Relaxed structures from a DFT study of AlCl3F adsorbed on Al/Ir-terminated IrAl(110)

They can include metastable forms and reference structures, such as a clean host or a free molecule. Learned potentials proposed many of the starting structures, and made any amorphous part.

A slab (Al33Cl3FIr32), relaxed in rev-vdW-DF2 with the first 32 atoms held:
69
Lattice="10.4141 0 0 -3.4714 9.8185 0 0 0 25" pbc="T T F"
Ir 0.868 1.227 6
Al 3.471 1.227 6
Ir 6.075 1.227 6
Al 8.678 1.227 6
Al 0 3.682 6
Ir 2.603 3.682 6
Al 5.207 3.682 6
Ir 7.81 3.682 6
Ir -0.868 6.136 6
Al 1.736 6.136 6
Ir 4.339 6.136 6
Al 6.943 6.136 6
Al -1.736 8.591 6
Ir 0.868 8.591 6
Al 3.471 8.591 6
Ir 6.075 8.591 6
Al 0 0 8.126
Ir 2.603 0 8.126
Al 5.207 0 8.126
Ir 7.81 0 8.126
Ir -0.868 2.455 8.126
Al 1.736 2.455 8.126
Ir 4.339 2.455 8.126
Al 6.943 2.455 8.126
Al -1.736 4.909 8.126
Ir 0.868 4.909 8.126
Al 3.471 4.909 8.126
Ir 6.075 4.909 8.126
Ir -2.603 7.364 8.126
Al 0 7.364 8.126
Ir 2.603 7.364 8.126
Al 5.207 7.364 8.126
Ir 0.872 1.229 10.185
Al 3.473 1.226 10.25
Ir 6.076 1.223 10.194
Ir 2.603 3.678 10.185
Ir 7.788 3.701 10.22
Ir 4.364 6.118 10.208
Ir -0.894 6.152 10.22
Ir 0.873 8.592 10.194
Ir 6.101 8.574 10.208
Al 8.675 1.226 10.256
Al -0.01 3.689 10.273
Al 5.205 3.669 10.293
Al 1.736 6.14 10.256
Al 6.952 6.13 10.322
Al -1.725 8.598 10.293
Al 3.474 8.589 10.273
Ir 2.639 0.042 12.269
Ir 4.311 2.407 12.269
Ir 9.534 2.443 12.254
Ir 0.875 4.925 12.254
Ir 2.615 7.345 12.268
Ir 4.361 9.814 12.268
Ir 6.083 4.875 12.365
Ir -2.569 7.367 12.365
Al 5.184 7.38 12.43
Al 0.022 0.045 12.45
Al 6.933 2.405 12.477
Al 1.718 2.467 12.536
Al 3.437 4.873 12.45
Al 0.044 7.39 12.477
Al 1.764 9.798 12.555
Al -1.678 4.868 12.7
F -1.665 4.86 14.653
Cl 5.695 4.856 14.936
Cl -2.681 7.74 14.935
Al 7.583 5.684 15.649
Cl 7.902 5.459 17.696

A slab (Al33Cl3FIr32), relaxed in rev-vdW-DF2 with the first 32 atoms held:
69
Lattice="10.4141 0 0 -3.4714 9.8185 0 0 0 25" pbc="T T F"
Ir 0.868 1.227 6
Al 3.471 1.227 6
Ir 6.075 1.227 6
Al 8.678 1.227 6
Al 0 3.682 6
Ir 2.603 3.682 6
Al 5.207 3.682 6
Ir 7.81 3.682 6
Ir -0.868 6.136 6
Al 1.736 6.136 6
Ir 4.339 6.136 6
Al 6.943 6.136 6
Al -1.736 8.591 6
Ir 0.868 8.591 6
Al 3.471 8.591 6
Ir 6.075 8.591 6
Al 0 0 8.126
Ir 2.603 0 8.126
Al 5.207 0 8.126
Ir 7.81 0 8.126
Ir -0.868 2.455 8.126
Al 1.736 2.455 8.126
Ir 4.339 2.455 8.126
Al 6.943 2.455 8.126
Al -1.736 4.909 8.126
Ir 0.868 4.909 8.126
Al 3.471 4.909 8.126
Ir 6.075 4.909 8.126
Ir -2.603 7.364 8.126
Al 0 7.364 8.126
Ir 2.603 7.364 8.126
Al 5.207 7.364 8.126
Ir 0.867 1.234 10.191
Ir 6.046 1.237 10.226
Ir 2.604 3.678 10.238
Ir 7.799 3.693 10.188
Ir -0.866 6.126 10.198
Al 1.736 6.141 10.246
Ir 4.341 6.14 10.2
Al 6.951 6.174 10.242
Ir 0.877 8.597 10.205
Ir 6.062 8.599 10.193
Al 3.466 1.229 10.305
Al 8.669 1.225 10.266
Al -0.019 3.674 10.291
Al 5.201 3.663 10.262
Al -1.744 8.599 10.268
Al 3.481 8.588 10.31
Ir 2.562 0.006 12.289
Ir 9.522 2.413 12.282
Ir 6.102 4.938 12.256
Ir 0.79 5.005 12.285
Ir 2.486 7.378 12.298
Ir 7.761 7.394 12.267
Ir 4.36 9.817 12.302
Al 1.683 2.439 12.437
Ir 4.365 2.481 12.379
Al 3.548 4.919 12.354
Al 5.201 0.008 12.514
Al 6.976 2.476 12.492
Al 8.652 4.886 12.527
Al -0.111 7.416 12.476
Al 6.92 9.799 12.583
Al 5.187 7.381 12.876
Cl 2.304 5.665 14.264
Al 5.824 5.053 14.649
F 5.128 6.756 14.717
Cl 4.47 3.125 14.901
Cl 7.151 4.924 16.29

A slab (Al33Cl3FIr32), relaxed in rev-vdW-DF2 with the first 32 atoms held:
69
Lattice="10.4141 0 0 -3.4714 9.8185 0 0 0 25" pbc="T T F"
Ir 0.868 1.227 6
Al 3.471 1.227 6
Ir 6.075 1.227 6
Al 8.678 1.227 6
Al 0 3.682 6
Ir 2.603 3.682 6
Al 5.207 3.682 6
Ir 7.81 3.682 6
Ir -0.868 6.136 6
Al 1.736 6.136 6
Ir 4.339 6.136 6
Al 6.943 6.136 6
Al -1.736 8.591 6
Ir 0.868 8.591 6
Al 3.471 8.591 6
Ir 6.075 8.591 6
Al 0 0 8.126
Ir 2.603 0 8.126
Al 5.207 0 8.126
Ir 7.81 0 8.126
Ir -0.868 2.455 8.126
Al 1.736 2.455 8.126
Ir 4.339 2.455 8.126
Al 6.943 2.455 8.126
Al -1.736 4.909 8.126
Ir 0.868 4.909 8.126
Al 3.471 4.909 8.126
Ir 6.075 4.909 8.126
Ir -2.603 7.364 8.126
Al 0 7.364 8.126
Ir 2.603 7.364 8.126
Al 5.207 7.364 8.126
Ir 0.868 1.226 10.201
Ir 6.099 1.21 10.208
Ir 2.608 3.68 10.198
Ir 7.817 3.682 10.187
Ir -0.868 6.137 10.189
Ir 4.34 6.136 10.204
Ir 0.87 8.585 10.189
Ir 6.049 8.609 10.224
Al 3.473 1.229 10.263
Al 8.694 1.224 10.298
Al 0.012 3.689 10.259
Al 5.205 3.678 10.262
Al 1.733 6.125 10.263
Al 6.936 6.144 10.265
Al -1.746 8.599 10.267
Al 3.476 8.579 10.297
Ir 2.603 0.007 12.263
Ir 4.363 2.437 12.266
Ir -0.827 2.493 12.263
Ir 0.869 4.908 12.281
Ir 6.071 4.902 12.259
Ir 2.581 7.317 12.271
Ir 7.805 7.374 12.251
Al 6.961 2.488 12.43
Al 1.708 9.79 12.434
Ir 4.382 9.792 12.351
Al 1.767 2.464 12.537
Al -1.728 4.932 12.513
Al 3.468 4.874 12.534
Al -0.017 7.352 12.518
Al 5.206 7.325 12.625
Al 0.05 0.025 12.744
F 6.929 9.806 14.682
Cl 7.352 0.411 14.856
Cl 5.389 7.148 15.325
Al 5.646 9.254 15.736
Cl 5.989 9.798 17.72

A slab (Al33Cl3FIr32), relaxed in rev-vdW-DF2 with the first 32 atoms held:
69
Lattice="10.4141 0 0 -3.4714 9.8185 0 0 0 25" pbc="T T F"
Ir 0.868 1.227 6
Al 3.471 1.227 6
Ir 6.075 1.227 6
Al 8.678 1.227 6
Al 0 3.682 6
Ir 2.603 3.682 6
Al 5.207 3.682 6
Ir 7.81 3.682 6
Ir -0.868 6.136 6
Al 1.736 6.136 6
Ir 4.339 6.136 6
Al 6.943 6.136 6
Al -1.736 8.591 6
Ir 0.868 8.591 6
Al 3.471 8.591 6
Ir 6.075 8.591 6
Al 0 0 8.126
Ir 2.603 0 8.126
Al 5.207 0 8.126
Ir 7.81 0 8.126
Ir -0.868 2.455 8.126
Al 1.736 2.455 8.126
Ir 4.339 2.455 8.126
Al 6.943 2.455 8.126
Al -1.736 4.909 8.126
Ir 0.868 4.909 8.126
Al 3.471 4.909 8.126
Ir 6.075 4.909 8.126
Ir -2.603 7.364 8.126
Al 0 7.364 8.126
Ir 2.603 7.364 8.126
Al 5.207 7.364 8.126
Ir 0.873 1.22 10.181
Ir 6.04 1.248 10.22
Al -0.022 3.674 10.233
Ir 2.61 3.658 10.19
Ir -0.873 6.145 10.19
Ir 4.356 6.137 10.236
Ir 0.895 8.576 10.218
Ir 6.074 8.6 10.185
Al 3.465 1.215 10.306
Al 8.67 1.237 10.25
Al 5.197 3.678 10.293
Ir 7.753 3.729 10.276
Al 1.721 6.136 10.267
Al 6.952 6.165 10.287
Al -1.73 8.597 10.256
Al 3.47 8.601 10.285
Ir -0.858 2.444 12.24
Ir 0.827 4.858 12.235
Ir 7.823 0.029 12.264
Al 3.358 4.904 12.293
Ir -2.578 7.413 12.277
Ir 2.521 7.396 12.329
Ir -0.907 9.79 12.284
Ir 4.371 2.459 12.367
Ir 5.933 5.011 12.418
Al 5.246 7.474 12.44
Al 5.18 0.006 12.514
Al 1.69 2.403 12.492
Al 6.959 2.407 12.49
Al -1.705 4.967 12.473
Al -0.032 7.349 12.548
Al -0.008 0.027 12.599
Cl 7.298 4.018 14.405
Al 4.904 5.225 14.709
Cl 3.114 6.718 14.691
Cl 4.011 3.131 14.888
F 5.537 5.712 16.166

A slab (Al33Cl3FIr32), relaxed in rev-vdW-DF2 with the first 32 atoms held:
69
Lattice="10.4141 0 0 -3.4714 9.8185 0 0 0 25" pbc="T T F"
Ir 0.868 1.227 6
Al 3.471 1.227 6
Ir 6.075 1.227 6
Al 8.678 1.227 6
Al 0 3.682 6
Ir 2.603 3.682 6
Al 5.207 3.682 6
Ir 7.81 3.682 6
Ir -0.868 6.136 6
Al 1.736 6.136 6
Ir 4.339 6.136 6
Al 6.943 6.136 6
Al -1.736 8.591 6
Ir 0.868 8.591 6
Al 3.471 8.591 6
Ir 6.075 8.591 6
Al 0 0 8.126
Ir 2.603 0 8.126
Al 5.207 0 8.126
Ir 7.81 0 8.126
Ir -0.868 2.455 8.126
Al 1.736 2.455 8.126
Ir 4.339 2.455 8.126
Al 6.943 2.455 8.126
Al -1.736 4.909 8.126
Ir 0.868 4.909 8.126
Al 3.471 4.909 8.126
Ir 6.075 4.909 8.126
Ir -2.603 7.364 8.126
Al 0 7.364 8.126
Ir 2.603 7.364 8.126
Al 5.207 7.364 8.126
Ir 0.882 1.225 10.179
Al 3.478 1.221 10.248
Ir 6.072 1.228 10.186
Al 8.676 1.218 10.229
Ir 2.618 3.669 10.181
Ir 7.79 3.702 10.229
Al 1.743 6.138 10.238
Ir 4.369 6.11 10.206
Ir -0.897 6.152 10.249
Ir 0.872 8.585 10.194
Al 0.004 3.683 10.263
Al 5.211 3.67 10.306
Al 6.948 6.129 10.319
Al -1.714 8.601 10.283
Al 3.471 8.581 10.26
Ir 6.123 8.566 10.254
Ir 7.799 0.018 12.235
Ir 9.552 2.392 12.224
Ir 0.936 4.916 12.231
Ir 2.647 0.025 12.266
Ir 4.316 2.393 12.276
Ir 2.601 7.326 12.26
Ir 6.091 4.91 12.388
Ir -2.518 7.296 12.426
Al 5.134 7.365 12.41
Al 0.061 0.049 12.455
Al 6.919 2.418 12.481
Al 1.728 2.458 12.549
Al 3.477 4.86 12.492
Al -1.613 4.804 12.579
Al 0.046 7.381 12.55
Al 1.763 9.778 12.567
F -1.52 4.775 14.46
Cl 6.61 8.412 14.454
Al 7.962 6.27 14.774
Cl 6.016 5.134 14.93
Cl -1.596 6.997 16.558
